Relaxed structures from a DFT study of Sb on Ga's site in GaN (P63mc)

They can include metastable forms and reference structures, such as a clean host or a free molecule. Learned potentials proposed many of the starting structures, and made any amorphous part.

A periodic cell (Ga149N150Sb, charge +2), relaxed in DD-r2SCAN (18.4% exact exchange):
300
Lattice="15.8551 0 0 -7.9275 13.7309 0 0 0 15.4707" pbc="T T T"
Ga 3.162 1.842 -0.001
Ga 6.341 1.846 0.003
Ga 9.52 1.842 -0.001
Ga -1.586 4.557 0
Ga 1.591 4.564 -0.001
Ga 4.758 4.578 -0.001
Ga 7.925 4.578 -0.001
Ga 11.092 4.564 -0.001
Ga -3.19 7.246 0.018
Ga 0.018 7.246 0.018
Ga 3.183 7.316 0.003
Ga 6.341 7.321 -0.001
Ga 9.5 7.316 0.003
Ga -4.833 10.092 0.018
Ga 1.661 10.092 0.018
Ga 4.77 10.071 -0.001
Ga 7.913 10.071 -0.001
Ga -6.36 12.826 0
Ga 3.188 12.826 0
Ga -3.229 12.87 0.018
Ga 0.057 12.87 0.018
N -0.001 1.831 1.941
N 3.169 1.831 1.941
N 6.341 1.83 1.944
N 9.513 1.831 1.941
N 12.684 1.831 1.941
N -1.586 4.579 1.942
N 1.584 4.577 1.941
N 4.755 4.577 1.942
N 7.927 4.577 1.942
N 11.099 4.577 1.941
N -3.17 7.323 1.946
N -0.002 7.323 1.946
N 3.169 7.324 1.944
N 6.341 7.324 1.942
N 9.514 7.324 1.944
N -4.756 10.071 1.946
N 1.584 10.071 1.946
N 4.756 10.07 1.941
N 7.927 10.07 1.941
N -6.341 12.815 1.942
N -3.172 12.814 1.946
N 0 12.814 1.946
N 3.169 12.815 1.942
N 6.341 12.816 1.941
N -1.586 10.069 1.971
Ga 1.582 0.918 2.581
Ga 4.752 0.933 2.588
Ga 7.931 0.933 2.588
Ga 11.101 0.918 2.581
Ga 14.269 0.916 2.579
Ga 0 3.658 2.581
Ga 3.172 3.663 2.58
Ga 6.341 3.667 2.58
Ga 9.511 3.663 2.58
Ga 12.683 3.658 2.581
Ga -1.586 6.395 2.596
Ga 1.598 6.395 2.588
Ga 4.76 6.406 2.58
Ga 7.923 6.406 2.58
Ga 11.085 6.396 2.588
Ga -3.229 9.121 2.624
Ga 0.056 9.121 2.624
Ga 3.188 9.149 2.588
Ga 9.495 9.149 2.588
Ga 6.341 9.152 2.58
Ga -4.769 11.907 2.596
Ga 1.596 11.907 2.596
Ga 4.76 11.902 2.581
Ga 7.923 11.902 2.581
Ga -1.586 11.966 2.624
N 1.585 0.915 4.521
N 4.756 0.914 4.525
N 7.926 0.914 4.525
N 11.097 0.915 4.521
N 14.269 0.916 4.52
N -0.001 3.662 4.521
N 3.17 3.662 4.521
N 6.341 3.661 4.521
N 9.512 3.662 4.521
N 12.683 3.662 4.521
N -1.586 6.409 4.529
N 1.584 6.409 4.525
N 4.756 6.408 4.521
N 7.927 6.408 4.521
N 11.099 6.409 4.525
N -3.17 9.155 4.535
N -0.002 9.155 4.535
N 3.169 9.155 4.525
N 6.341 9.154 4.521
N 9.514 9.155 4.525
N -4.756 11.9 4.529
N -1.586 11.898 4.535
N 1.584 11.9 4.529
N 4.756 11.9 4.521
N 7.927 11.9 4.521
Ga -0.002 1.83 5.157
Ga 3.167 1.833 5.16
Ga 6.341 1.835 5.161
Ga 9.516 1.833 5.16
Ga 12.685 1.83 5.157
Ga -1.586 4.57 5.161
Ga 1.585 4.573 5.16
Ga 4.756 4.577 5.158
Ga 7.927 4.577 5.158
Ga 11.098 4.573 5.16
Ga -3.173 7.313 5.173
Ga 0.001 7.313 5.173
Ga 3.174 7.321 5.161
Ga 6.341 7.323 5.158
Ga 9.509 7.321 5.161
Ga -4.767 10.073 5.173
Ga -1.586 10.069 5.179
Ga 1.594 10.073 5.173
Ga 4.759 10.071 5.16
Ga 7.923 10.071 5.16
Ga -6.349 12.819 5.161
Ga -3.179 12.822 5.173
Ga 0.007 12.822 5.173
Ga 3.177 12.819 5.161
Ga 6.342 12.817 5.157
N -0.001 1.831 7.1
N 3.17 1.831 7.101
N 6.341 1.831 7.102
N 9.513 1.831 7.101
N 12.684 1.831 7.1
N -1.586 4.576 7.102
N 1.585 4.577 7.101
N 4.756 4.577 7.1
N 7.927 4.577 7.1
N 11.098 4.577 7.101
N -3.172 7.324 7.111
N 0 7.324 7.111
N 3.171 7.323 7.102
N 6.341 7.323 7.1
N 9.512 7.323 7.102
N -4.757 10.069 7.111
N -1.586 10.069 7.115
N 1.584 10.069 7.111
N 4.756 10.07 7.101
N 7.927 10.07 7.101
N -6.343 12.816 7.102
N -3.171 12.815 7.111
N -0.001 12.815 7.111
N 3.171 12.816 7.102
N 6.341 12.816 7.1
Ga 1.583 0.917 7.734
Ga 4.755 0.922 7.735
Ga 7.928 0.922 7.735
Ga 11.1 0.917 7.734
Ga 14.269 0.916 7.733
Ga 0 3.659 7.734
Ga 3.172 3.662 7.733
Ga 6.342 3.664 7.733
Ga 9.511 3.662 7.733
Ga 12.683 3.659 7.734
Ga -1.586 6.402 7.737
Ga 1.59 6.404 7.735
Ga 4.758 6.407 7.733
Ga 7.925 6.407 7.733
Ga 11.093 6.404 7.735
Ga -3.175 9.152 7.743
Ga 0.003 9.152 7.743
Ga 3.176 9.152 7.735
Ga 6.341 9.153 7.733
Ga 9.507 9.152 7.735
Ga -4.762 11.903 7.737
Ga -1.586 11.904 7.743
Ga 1.59 11.903 7.737
Ga 4.758 11.901 7.734
Ga 7.925 11.901 7.734
N 1.584 0.916 9.679
N 4.755 0.919 9.681
N 7.927 0.919 9.681
N 11.098 0.916 9.679
N 14.269 0.916 9.678
N 0 3.661 9.679
N 3.171 3.662 9.678
N 6.341 3.663 9.678
N 9.512 3.662 9.678
N 12.683 3.661 9.679
N -1.586 6.404 9.683
N 1.588 6.406 9.681
N 4.757 6.407 9.678
N 7.926 6.407 9.678
N 11.095 6.406 9.681
N -3.173 9.153 9.695
N 0.001 9.153 9.695
N 3.174 9.153 9.681
N 6.341 9.153 9.678
N 9.509 9.153 9.681
N -4.76 11.902 9.683
N -1.586 11.902 9.695
N 1.588 11.902 9.683
N 4.757 11.9 9.679
N 7.926 11.9 9.679
Ga -0.002 1.83 10.31
Ga 3.167 1.834 10.308
Ga 6.341 1.836 10.308
Ga 9.516 1.834 10.308
Ga 12.685 1.83 10.31
Ga -1.586 4.569 10.31
Ga 1.586 4.572 10.308
Ga 4.757 4.577 10.309
Ga 7.926 4.577 10.309
Ga 11.097 4.572 10.308
Ga -3.175 7.31 10.301
Ga 0.003 7.31 10.301
Ga 3.175 7.321 10.308
Ga 6.341 7.323 10.309
Ga 9.508 7.321 10.308
Ga -4.77 10.073 10.301
Ga -1.586 10.069 10.298
Ga 1.598 10.073 10.301
Ga 4.76 10.071 10.308
Ga 7.922 10.071 10.308
Ga -6.349 12.82 10.31
Ga -3.181 12.825 10.301
Ga 0.009 12.825 10.301
Ga 3.177 12.82 10.31
Ga 6.341 12.817 10.31
N -0.001 1.83 12.256
N 3.168 1.832 12.256
N 6.341 1.832 12.257
N 9.515 1.832 12.256
N 12.684 1.83 12.256
N -1.586 4.575 12.258
N 1.585 4.574 12.256
N 4.756 4.577 12.255
N 7.927 4.577 12.255
N 11.098 4.574 12.256
N -3.173 7.314 12.258
N 0.001 7.314 12.258
N 3.172 7.323 12.257
N 6.341 7.323 12.255
N 9.511 7.323 12.257
N -4.766 10.073 12.258
N -1.586 10.069 12.286
N 1.594 10.073 12.258
N 4.758 10.071 12.256
N 7.925 10.071 12.256
N -6.344 12.817 12.258
N -3.179 12.822 12.258
N 0.007 12.822 12.258
N 3.172 12.817 12.258
N 6.341 12.816 12.256
Ga -3.197 9.139 12.809
Ga 0.025 9.139 12.809
Ga -1.586 11.93 12.809
Ga 1.582 0.919 12.887
Ga 4.753 0.931 12.881
Ga 7.93 0.931 12.881
Ga 11.101 0.919 12.887
Ga 14.269 0.915 12.888
Ga 0.001 3.657 12.887
Ga 3.172 3.663 12.885
Ga 6.342 3.667 12.887
Ga 9.511 3.663 12.885
Ga 12.682 3.657 12.887
Ga -1.586 6.395 12.882
Ga 1.597 6.397 12.881
Ga 4.76 6.405 12.887
Ga 7.923 6.405 12.887
Ga 11.086 6.397 12.881
Ga 3.186 9.149 12.881
Ga 9.497 9.149 12.881
Ga 6.341 9.152 12.885
Ga -4.768 11.906 12.882
Ga 1.596 11.906 12.882
Ga 4.76 11.901 12.887
Ga 7.923 11.901 12.887
N 1.587 0.917 14.834
N 4.758 0.925 14.831
N 7.925 0.925 14.831
N 11.096 0.917 14.834
N 14.269 0.916 14.834
N 0.001 3.663 14.834
N 3.174 3.664 14.832
N 6.341 3.664 14.833
N 9.509 3.664 14.832
N 12.682 3.663 14.834
N -1.586 6.41 14.837
N 1.594 6.405 14.831
N 4.758 6.407 14.833
N 7.925 6.407 14.833
N 11.089 6.405 14.831
N -3.204 9.136 14.823
N 0.031 9.136 14.823
N 3.178 9.148 14.831
N 9.505 9.148 14.831
N 6.341 9.15 14.832
N -4.755 11.899 14.837
N -1.586 11.937 14.823
N 1.583 11.899 14.837
N 4.756 11.898 14.834
N 7.927 11.898 14.834
Ga -0.003 1.83 15.469
Ga 12.686 1.83 15.469
Sb -1.586 10.069 15.458
Ga 6.341 12.818 15.469

A periodic cell (Ga149N150Sb), relaxed in DD-r2SCAN (18.4% exact exchange):
300
Lattice="15.8551 0 0 -7.9275 13.7309 0 0 0 15.4707" pbc="T T T"
Ga -0.003 1.829 0.003
Ga 3.172 1.829 0.003
Ga 9.512 1.831 -0.001
Ga -1.575 4.583 0.007
Ga 4.745 4.583 0.007
Ga -3.174 7.322 0.003
Ga 6.344 7.322 0.003
Ga 9.512 7.323 -0.001
Ga -4.757 10.07 0
Ga -1.587 10.072 0.003
Ga 1.585 10.057 0.007
Ga 4.756 10.072 0.003
Ga 7.927 10.07 0
Ga -6.343 12.815 0
Ga -3.172 12.816 -0.001
Ga 6.341 12.816 -0.001
Ga 1.585 4.529 0.128
Ga -0.042 7.347 0.128
Ga 3.212 7.347 0.128
N 1.585 6.408 0.204
N -0.013 1.812 1.944
N 3.182 1.812 1.944
N 6.344 1.829 1.941
N 9.512 1.831 1.942
N 12.681 1.829 1.941
N 7.929 4.576 1.941
N 11.095 4.576 1.941
N -3.194 7.323 1.944
N 6.364 7.323 1.944
N 9.512 7.325 1.94
N -4.759 10.071 1.942
N -1.597 10.089 1.944
N 4.767 10.089 1.944
N 7.929 10.071 1.942
N -6.343 12.813 1.942
N -3.173 12.815 1.94
N -0.001 12.818 1.941
N 3.17 12.818 1.941
N 6.343 12.815 1.94
N -1.586 4.577 1.952
N 4.755 4.577 1.952
N 1.585 10.069 1.952
N 1.585 4.454 2.06
N -0.107 7.385 2.06
N 3.277 7.385 2.06
Ga 1.585 6.408 2.379
Ga 1.585 0.914 2.575
Ga 4.762 0.908 2.578
Ga 7.928 0.916 2.577
Ga 11.096 0.916 2.577
Ga 14.263 0.908 2.578
Ga -0.022 3.629 2.621
Ga 3.191 3.629 2.621
Ga 6.344 3.66 2.575
Ga 9.512 3.66 2.577
Ga 12.681 3.66 2.575
Ga -1.625 6.406 2.621
Ga 4.794 6.406 2.621
Ga 7.937 6.407 2.578
Ga 11.088 6.407 2.578
Ga -3.173 9.155 2.575
Ga -0.018 9.188 2.621
Ga 3.188 9.188 2.621
Ga 6.342 9.155 2.575
Ga 9.512 9.154 2.576
Ga -4.757 11.9 2.576
Ga -1.59 11.909 2.578
Ga 1.585 11.903 2.575
Ga 4.76 11.909 2.578
Ga 7.927 11.9 2.576
N 1.585 0.913 4.521
N 4.76 0.912 4.523
N 7.928 0.916 4.521
N 11.097 0.916 4.521
N 14.265 0.912 4.523
N 6.35 3.657 4.52
N 9.512 3.66 4.521
N 12.675 3.657 4.52
N 1.585 6.408 4.461
N 7.932 6.406 4.523
N 11.093 6.406 4.523
N -3.174 9.155 4.521
N 6.344 9.155 4.521
N 9.512 9.154 4.521
N -4.757 11.9 4.521
N -1.588 11.905 4.523
N 1.585 11.91 4.52
N 4.757 11.905 4.523
N 7.927 11.9 4.521
N -0.02 3.648 4.555
N 3.189 3.648 4.555
N -1.608 6.398 4.555
N 4.777 6.398 4.555
N -0.003 9.177 4.555
N 3.173 9.177 4.555
Ga 1.585 4.593 5.112
Ga 0.013 7.315 5.112
Ga 3.157 7.315 5.111
Ga -0.003 1.82 5.162
Ga 3.172 1.82 5.162
Ga 6.343 1.829 5.155
Ga 9.512 1.831 5.155
Ga 12.681 1.829 5.155
Ga -1.6 4.569 5.164
Ga 4.769 4.569 5.164
Ga 7.929 4.576 5.155
Ga 11.095 4.576 5.155
Ga -3.182 7.327 5.162
Ga 6.352 7.327 5.162
Ga 9.512 7.324 5.156
Ga -4.759 10.07 5.153
Ga -1.595 10.076 5.162
Ga 1.585 10.085 5.164
Ga 4.765 10.076 5.162
Ga 7.928 10.07 5.153
Ga -6.343 12.814 5.153
Ga -3.172 12.815 5.156
Ga -0.001 12.818 5.155
Ga 3.171 12.818 5.155
Ga 6.342 12.815 5.156
N -0.001 1.818 7.102
N 3.171 1.818 7.102
N 6.343 1.829 7.101
N 9.512 1.831 7.101
N 12.682 1.829 7.101
N -1.597 4.571 7.102
N 1.585 4.572 7.078
N 4.767 4.571 7.102
N 7.929 4.577 7.101
N 11.096 4.577 7.101
N -3.183 7.329 7.102
N -0.005 7.326 7.078
N 3.175 7.326 7.078
N 6.353 7.329 7.102
N 9.512 7.324 7.102
N -4.76 10.071 7.099
N -1.597 10.076 7.102
N 1.585 10.082 7.102
N 4.767 10.076 7.102
N 7.929 10.071 7.099
N -6.343 12.813 7.099
N -3.173 12.815 7.102
N -0.001 12.817 7.101
N 3.171 12.817 7.101
N 6.342 12.815 7.101
Ga 1.585 0.91 7.734
Ga 4.758 0.913 7.734
Ga 7.927 0.916 7.734
Ga 11.097 0.916 7.734
Ga 14.266 0.913 7.734
Ga -0.005 3.656 7.701
Ga 3.175 3.656 7.701
Ga 6.347 3.658 7.736
Ga 9.512 3.661 7.734
Ga 12.678 3.658 7.736
Ga -1.594 6.407 7.701
Ga 1.585 6.408 7.681
Ga 4.763 6.407 7.701
Ga 7.93 6.407 7.734
Ga 11.094 6.407 7.734
Ga -3.177 9.157 7.734
Ga -0.003 9.161 7.701
Ga 3.173 9.161 7.701
Ga 6.346 9.157 7.734
Ga 9.512 9.155 7.732
Ga -4.758 11.9 7.732
Ga -1.587 11.904 7.734
Ga 1.585 11.907 7.736
Ga 4.757 11.904 7.734
Ga 7.927 11.9 7.732
N -0.014 3.652 9.647
N 3.184 3.652 9.647
N -1.601 6.401 9.647
N 1.585 6.408 9.638
N 4.771 6.401 9.647
N -0.002 9.171 9.647
N 3.172 9.171 9.647
N 1.585 0.914 9.679
N 4.759 0.914 9.679
N 7.928 0.916 9.679
N 11.097 0.916 9.679
N 14.266 0.914 9.679
N 6.345 3.659 9.681
N 9.512 3.661 9.679
N 12.679 3.659 9.681
N 7.93 6.406 9.679
N 11.095 6.406 9.679
N -3.173 9.155 9.679
N 6.343 9.155 9.679
N 9.512 9.154 9.678
N -4.758 11.9 9.678
N -1.586 11.904 9.679
N 1.585 11.905 9.681
N 4.756 11.904 9.679
N 7.927 11.9 9.678
Ga 1.585 4.557 10.209
Ga -0.018 7.333 10.209
Ga 3.188 7.333 10.209
Ga -0.002 1.828 10.302
Ga 3.172 1.828 10.302
Ga 6.343 1.83 10.312
Ga 9.512 1.831 10.312
Ga 12.682 1.83 10.312
Ga -1.587 4.577 10.294
Ga 4.757 4.577 10.294
Ga 7.929 4.576 10.312
Ga 11.096 4.576 10.312
Ga -3.175 7.323 10.302
Ga 6.344 7.323 10.302
Ga 9.512 7.324 10.311
Ga -4.759 10.07 10.312
Ga -1.588 10.072 10.302
Ga 1.585 10.07 10.294
Ga 4.757 10.072 10.302
Ga 7.928 10.07 10.312
Ga -6.343 12.814 10.312
Ga -3.173 12.815 10.311
Ga -0.001 12.817 10.312
Ga 3.171 12.817 10.312
Ga 6.342 12.815 10.311
N 1.585 4.511 12.143
N -0.058 7.356 12.143
N 3.227 7.356 12.143
N -1.58 4.58 12.248
N 4.75 4.58 12.248
N 1.585 10.063 12.248
N -0.002 1.823 12.25
N 3.172 1.823 12.25
N 6.341 1.832 12.257
N 9.512 1.831 12.257
N 12.684 1.832 12.257
N 7.926 4.577 12.257
N 11.099 4.577 12.257
N -3.179 7.326 12.25
N 6.349 7.326 12.25
N 9.512 7.325 12.256
N -4.759 10.07 12.256
N -1.592 10.075 12.25
N 4.762 10.075 12.25
N 7.928 10.07 12.256
N -6.343 12.814 12.256
N -3.173 12.815 12.256
N 0 12.815 12.257
N 3.17 12.815 12.257
N 6.343 12.815 12.256
Ga 1.585 0.911 12.891
Ga 4.759 0.911 12.89
Ga 7.928 0.916 12.892
Ga 11.097 0.916 12.892
Ga 14.266 0.911 12.89
Ga -0.014 3.637 12.888
Ga 3.184 3.637 12.888
Ga 6.341 3.662 12.891
Ga 9.512 3.661 12.892
Ga 12.683 3.662 12.891
Ga -1.614 6.408 12.887
Ga 4.784 6.408 12.888
Ga 7.932 6.407 12.89
Ga 11.092 6.407 12.89
Ga -3.176 9.156 12.891
Ga -0.015 9.178 12.887
Ga 3.185 9.178 12.887
Ga 6.346 9.156 12.891
Ga 9.512 9.155 12.892
Ga -4.758 11.9 12.892
Ga -1.589 11.905 12.89
Ga 1.585 11.9 12.891
Ga 4.758 11.905 12.89
Ga 7.928 11.9 12.892
Sb 1.585 6.408 12.977
N 1.585 0.916 14.834
N 4.756 0.916 14.832
N 7.927 0.915 14.835
N 11.098 0.915 14.835
N 14.268 0.916 14.832
N 0.013 3.668 14.831
N 3.157 3.668 14.831
N 6.333 3.666 14.835
N 9.512 3.662 14.835
N 12.691 3.666 14.835
N -1.574 6.416 14.831
N 4.744 6.416 14.831
N 7.927 6.407 14.832
N 11.098 6.407 14.832
N -0.002 9.14 14.831
N 3.172 9.14 14.831
N -3.171 9.154 14.834
N 6.341 9.154 14.834
N 9.512 9.154 14.835
N -4.757 11.9 14.835
N -1.586 11.9 14.832
N 1.585 11.891 14.835
N 4.755 11.9 14.832
N 7.927 11.9 14.835
Ga 6.341 1.832 15.469
Ga 12.684 1.832 15.469
Ga 7.925 4.577 15.469
Ga 11.1 4.577 15.469
Ga 0 12.814 15.469
Ga 3.169 12.814 15.469

A periodic cell (Ga149N150Sb, charge +2), relaxed in r2SCAN:
300
Lattice="15.919 0 0 -7.9595 13.7863 0 0 0 15.5531" pbc="T T T"
Ga -0.004 1.837 -0.001
Ga 3.174 1.85 0
Ga 12.736 1.837 -0.001
Ga 6.366 1.853 0.005
Ga 9.558 1.85 0
Ga -1.593 4.575 0.002
Ga 1.597 4.583 0
Ga 4.777 4.597 0
Ga 7.956 4.597 0
Ga 11.136 4.583 0
Ga -3.203 7.274 0.019
Ga 0.017 7.274 0.019
Ga 3.195 7.346 0.005
Ga 9.538 7.346 0.005
Ga 6.366 7.35 0
Ga -4.854 10.134 0.019
Ga 1.668 10.134 0.019
Ga 4.789 10.112 0
Ga 7.944 10.112 0
Ga -6.387 12.878 0.002
Ga -3.244 12.922 0.019
Ga 0.058 12.922 0.019
Ga 3.201 12.878 0.002
Ga 6.366 12.87 -0.001
N -0.002 1.838 1.951
N 3.181 1.838 1.951
N 6.366 1.837 1.954
N 9.551 1.838 1.951
N 12.734 1.838 1.951
N -1.593 4.597 1.952
N 1.59 4.595 1.951
N 4.774 4.595 1.952
N 7.959 4.595 1.952
N 11.143 4.595 1.951
N -3.184 7.352 1.956
N -0.003 7.352 1.956
N 3.182 7.353 1.954
N 6.366 7.353 1.952
N 9.551 7.353 1.954
N -4.777 10.112 1.956
N -1.593 10.11 1.988
N 1.591 10.112 1.956
N 4.775 10.111 1.951
N 7.958 10.111 1.951
N -6.368 12.867 1.952
N -3.187 12.867 1.956
N 0 12.867 1.956
N 3.181 12.867 1.952
N 6.366 12.868 1.951
Ga 1.587 0.922 2.596
Ga 4.77 0.938 2.603
Ga 7.962 0.938 2.603
Ga 11.145 0.922 2.596
Ga 14.326 0.919 2.594
Ga 0 3.672 2.596
Ga 3.184 3.678 2.596
Ga 6.366 3.682 2.595
Ga 9.548 3.678 2.596
Ga 12.733 3.672 2.596
Ga -1.593 6.42 2.611
Ga 1.604 6.421 2.603
Ga 4.779 6.431 2.595
Ga 7.954 6.431 2.595
Ga 11.128 6.421 2.603
Ga -3.244 9.157 2.639
Ga 0.057 9.157 2.639
Ga 3.201 9.186 2.603
Ga 6.366 9.189 2.596
Ga 9.532 9.185 2.603
Ga 4.778 11.95 2.596
Ga 7.954 11.95 2.596
Ga -4.789 11.955 2.611
Ga -1.593 12.016 2.639
Ga 1.602 11.955 2.611
N 1.591 0.919 4.545
N 4.775 0.918 4.549
N 7.958 0.918 4.549
N 11.142 0.919 4.545
N 14.326 0.919 4.544
N -0.001 3.677 4.545
N 3.183 3.677 4.545
N 6.366 3.676 4.545
N 9.55 3.677 4.545
N 12.734 3.677 4.545
N 1.589 6.435 4.549
N 4.774 6.434 4.545
N 7.959 6.434 4.545
N 11.143 6.435 4.549
N 3.181 9.192 4.549
N 6.366 9.191 4.545
N 9.552 9.192 4.549
N 4.774 11.948 4.545
N 7.959 11.948 4.545
N -1.593 6.435 4.553
N -3.184 9.192 4.558
N -0.002 9.192 4.558
N -4.776 11.948 4.553
N -1.593 11.947 4.558
N 1.59 11.948 4.553
Ga -0.003 1.838 5.186
Ga 3.179 1.841 5.188
Ga 6.366 1.842 5.19
Ga 9.553 1.841 5.188
Ga 12.735 1.838 5.186
Ga -1.593 4.589 5.189
Ga 1.591 4.592 5.188
Ga 4.775 4.596 5.186
Ga 7.958 4.596 5.186
Ga 11.142 4.592 5.188
Ga -3.187 7.343 5.201
Ga 0 7.343 5.201
Ga 3.186 7.351 5.19
Ga 6.366 7.353 5.186
Ga 9.547 7.351 5.19
Ga -4.787 10.114 5.201
Ga -1.593 10.11 5.205
Ga 1.6 10.114 5.201
Ga 4.778 10.112 5.188
Ga 7.955 10.112 5.188
Ga -6.375 12.871 5.189
Ga -3.193 12.874 5.201
Ga 0.007 12.874 5.201
Ga 3.189 12.871 5.189
Ga 6.366 12.869 5.186
N -0.001 1.838 7.137
N 3.182 1.838 7.138
N 6.366 1.839 7.139
N 9.551 1.838 7.138
N 12.734 1.838 7.137
N -1.593 4.595 7.139
N 1.59 4.595 7.138
N 4.774 4.596 7.137
N 7.958 4.596 7.137
N 11.142 4.595 7.138
N -3.185 7.353 7.147
N -0.001 7.353 7.147
N 3.183 7.353 7.139
N 6.366 7.353 7.137
N 9.55 7.353 7.139
N -4.777 10.11 7.147
N 1.59 10.11 7.147
N 4.775 10.111 7.138
N 7.958 10.111 7.138
N -6.37 12.868 7.139
N -3.185 12.867 7.147
N -0.002 12.867 7.147
N 3.183 12.868 7.139
N 6.366 12.868 7.137
N -1.593 10.11 7.15
Ga 1.589 0.921 7.776
Ga 4.773 0.925 7.777
Ga 7.959 0.925 7.777
Ga 11.144 0.921 7.776
Ga 14.326 0.919 7.775
Ga -0.001 3.674 7.776
Ga 3.184 3.677 7.776
Ga 6.366 3.679 7.776
Ga 9.549 3.677 7.776
Ga 12.733 3.674 7.776
Ga -1.593 6.428 7.778
Ga 1.595 6.43 7.777
Ga 4.777 6.433 7.776
Ga 7.956 6.433 7.776
Ga 11.137 6.43 7.777
Ga -3.188 9.189 7.783
Ga 0.002 9.189 7.783
Ga 3.188 9.189 7.777
Ga 6.366 9.19 7.776
Ga 9.544 9.189 7.777
Ga 4.777 11.949 7.776
Ga 7.956 11.949 7.776
Ga -4.782 11.951 7.778
Ga -1.593 11.952 7.783
Ga 1.596 11.951 7.778
N 1.59 0.92 9.73
N 4.774 0.923 9.731
N 7.959 0.923 9.731
N 11.142 0.92 9.73
N 14.326 0.919 9.729
N -0.001 3.676 9.73
N 3.183 3.677 9.729
N 6.366 3.677 9.729
N 9.549 3.677 9.729
N 12.734 3.676 9.73
N -1.593 6.43 9.732
N 1.593 6.432 9.731
N 4.775 6.433 9.729
N 7.957 6.433 9.729
N 11.139 6.432 9.731
N -3.187 9.19 9.744
N 0 9.19 9.744
N 3.186 9.19 9.731
N 6.366 9.19 9.729
N 9.547 9.19 9.731
N 4.775 11.948 9.73
N 7.958 11.948 9.73
N -4.78 11.95 9.732
N -1.593 11.95 9.744
N 1.594 11.95 9.732
Ga -0.003 1.838 10.365
Ga 3.179 1.842 10.364
Ga 6.366 1.844 10.364
Ga 9.554 1.842 10.364
Ga 12.735 1.838 10.365
Ga -1.593 4.588 10.365
Ga 1.592 4.591 10.364
Ga 4.775 4.596 10.365
Ga 7.958 4.596 10.365
Ga 11.141 4.591 10.364
Ga -3.188 7.34 10.356
Ga 0.002 7.34 10.356
Ga 3.187 7.35 10.364
Ga 6.366 7.352 10.365
Ga 9.546 7.35 10.364
Ga -4.79 10.114 10.356
Ga -1.593 10.11 10.352
Ga 1.603 10.114 10.356
Ga 4.779 10.112 10.364
Ga 7.954 10.112 10.364
Ga -6.376 12.871 10.365
Ga -3.195 12.876 10.356
Ga 0.008 12.877 10.356
Ga 3.189 12.871 10.365
Ga 6.366 12.869 10.365
N -0.002 1.838 12.32
N 3.18 1.839 12.32
N 6.366 1.84 12.321
N 9.552 1.839 12.32
N 12.735 1.838 12.32
N -1.593 4.594 12.323
N 1.59 4.593 12.32
N 4.774 4.596 12.32
N 7.958 4.596 12.32
N 11.142 4.593 12.32
N -3.187 7.343 12.322
N 0 7.343 12.322
N 3.184 7.352 12.321
N 6.366 7.353 12.32
N 9.549 7.352 12.321
N -4.786 10.114 12.322
N -1.593 10.11 12.347
N 1.6 10.114 12.322
N 4.777 10.112 12.32
N 7.956 10.112 12.32
N -6.37 12.868 12.323
N -3.193 12.874 12.322
N 0.006 12.874 12.322
N 3.184 12.868 12.322
N 6.366 12.868 12.32
Ga -3.21 9.176 12.877
Ga 0.024 9.176 12.877
Ga -1.593 11.978 12.877
Ga 1.588 0.922 12.957
Ga 4.771 0.935 12.951
Ga 7.961 0.935 12.951
Ga 11.145 0.923 12.956
Ga 14.326 0.919 12.957
Ga 0 3.672 12.956
Ga 3.185 3.678 12.955
Ga 6.366 3.681 12.957
Ga 9.548 3.678 12.955
Ga 12.733 3.672 12.957
Ga -1.593 6.422 12.952
Ga 1.603 6.423 12.951
Ga 4.779 6.431 12.957
Ga 7.954 6.431 12.957
Ga 11.13 6.423 12.951
Ga 3.197 9.186 12.951
Ga 6.366 9.189 12.955
Ga 9.535 9.186 12.951
Ga 4.779 11.949 12.956
Ga 7.954 11.949 12.956
Ga -4.787 11.954 12.952
Ga 1.601 11.954 12.952
N 1.592 0.921 14.912
N 4.776 0.929 14.909
N 7.957 0.929 14.909
N 11.14 0.921 14.912
N 14.326 0.919 14.912
N 0.001 3.677 14.912
N 3.186 3.678 14.91
N 6.366 3.678 14.911
N 9.547 3.678 14.91
N 12.732 3.677 14.912
N -1.593 6.435 14.914
N 1.6 6.43 14.909
N 4.776 6.433 14.911
N 7.957 6.433 14.911
N 11.133 6.43 14.909
N -3.223 9.169 14.898
N 0.036 9.169 14.898
N 3.19 9.185 14.909
N 6.366 9.187 14.91
N 9.543 9.185 14.909
N -4.776 11.948 14.914
N 1.59 11.948 14.914
N 4.775 11.946 14.912
N 7.958 11.946 14.912
N -1.593 11.992 14.898
Sb -1.593 10.11 15.541
